Relaxed structures: AlN/Al0.5625Ga0.4375N on AlN(0001)

Each layer is strained to the substrate's lattice, and an alloy is one quasirandom cell.

A superlattice of the two layers (Al39Ga9N48), relaxed in r2SCAN:
96
Lattice="6.204 0 0 -3.102 5.3728 0 0 0 30.2085" pbc="T T T"
N 3.099 1.79 0.612
N -1.55 4.478 0.6
N 1.55 4.474 0.607
N 0.003 1.791 0.671
Al 1.557 0.889 1.223
Al 4.647 0.89 1.216
Al 0 3.589 1.22
Al 3.103 3.582 1.207
N 1.554 0.892 3.115
N 4.65 0.892 3.111
N 0 3.585 3.113
N 3.103 3.582 3.106
Al 0 1.79 3.703
Al 3.103 1.791 3.709
Al -1.551 4.476 3.711
Al 1.552 4.476 3.709
N 0 1.79 5.599
N 3.103 1.791 5.602
N -1.551 4.476 5.604
N 1.552 4.476 5.602
Al 1.551 0.895 6.198
Al 4.654 0.895 6.198
Al 0.001 3.581 6.198
Al 3.102 3.581 6.201
N 1.551 0.896 8.092
N 4.653 0.895 8.092
N 0.001 3.581 8.092
N 3.102 3.581 8.094
Al 0 1.79 8.69
Al 3.102 1.79 8.69
Al -1.55 4.477 8.687
Al 1.551 4.477 8.689
N 0 1.79 10.584
N 3.103 1.79 10.584
N -1.55 4.477 10.58
N 1.551 4.478 10.583
Al 1.551 0.894 11.179
Al 4.653 0.895 11.184
Al -0.001 3.582 11.178
Al 3.103 3.583 11.176
N 1.551 0.893 13.072
N 4.653 0.895 13.08
N -0.002 3.583 13.072
N 3.104 3.584 13.068
Al 0.003 1.793 13.67
Al 3.099 1.794 13.666
Al -1.552 4.476 13.673
Al 1.552 4.473 13.667
N 0.034 1.812 15.562
N 3.068 1.814 15.554
N 1.553 4.436 15.558
N -1.553 4.476 15.575
Al 1.554 0.893 16.172
Ga 4.65 0.896 16.183
Al -0.002 3.586 16.177
Al 3.104 3.582 16.184
N 1.586 0.877 18.064
N 4.62 0.879 18.132
N -0.001 3.622 18.076
N 3.103 3.582 18.096
Ga 0.01 1.793 18.716
Al 3.093 1.794 18.706
Al -1.552 4.483 18.696
Al 1.552 4.472 18.7
N 3.063 1.771 20.604
N -1.552 4.523 20.602
N 1.549 4.479 20.592
N 0.034 1.772 20.667
Al 1.556 0.895 21.275
Ga 4.643 0.898 21.28
Ga -0.005 3.59 21.272
Ga 3.104 3.581 21.258
N 1.554 0.932 23.186
N -0.003 3.547 23.224
N 3.105 3.544 23.213
N 4.651 0.934 23.252
Al 0.009 1.787 23.838
Al 3.093 1.79 23.841
Ga -1.553 4.485 23.858
Ga 1.554 4.474 23.857
N 0.038 1.809 25.747
N 3.064 1.813 25.742
N 1.554 4.436 25.809
N -1.554 4.477 25.824
Al 1.554 0.899 26.385
Ga 4.65 0.903 26.388
Al -0.001 3.577 26.39
Al 3.104 3.574 26.402
N 1.587 0.878 28.282
N 4.619 0.878 28.34
N 0.001 3.617 28.285
N 3.103 3.577 28.309
Ga 0.007 1.793 28.93
Al 3.096 1.794 28.925
Al -1.55 4.477 28.904
Al 1.552 4.469 28.915
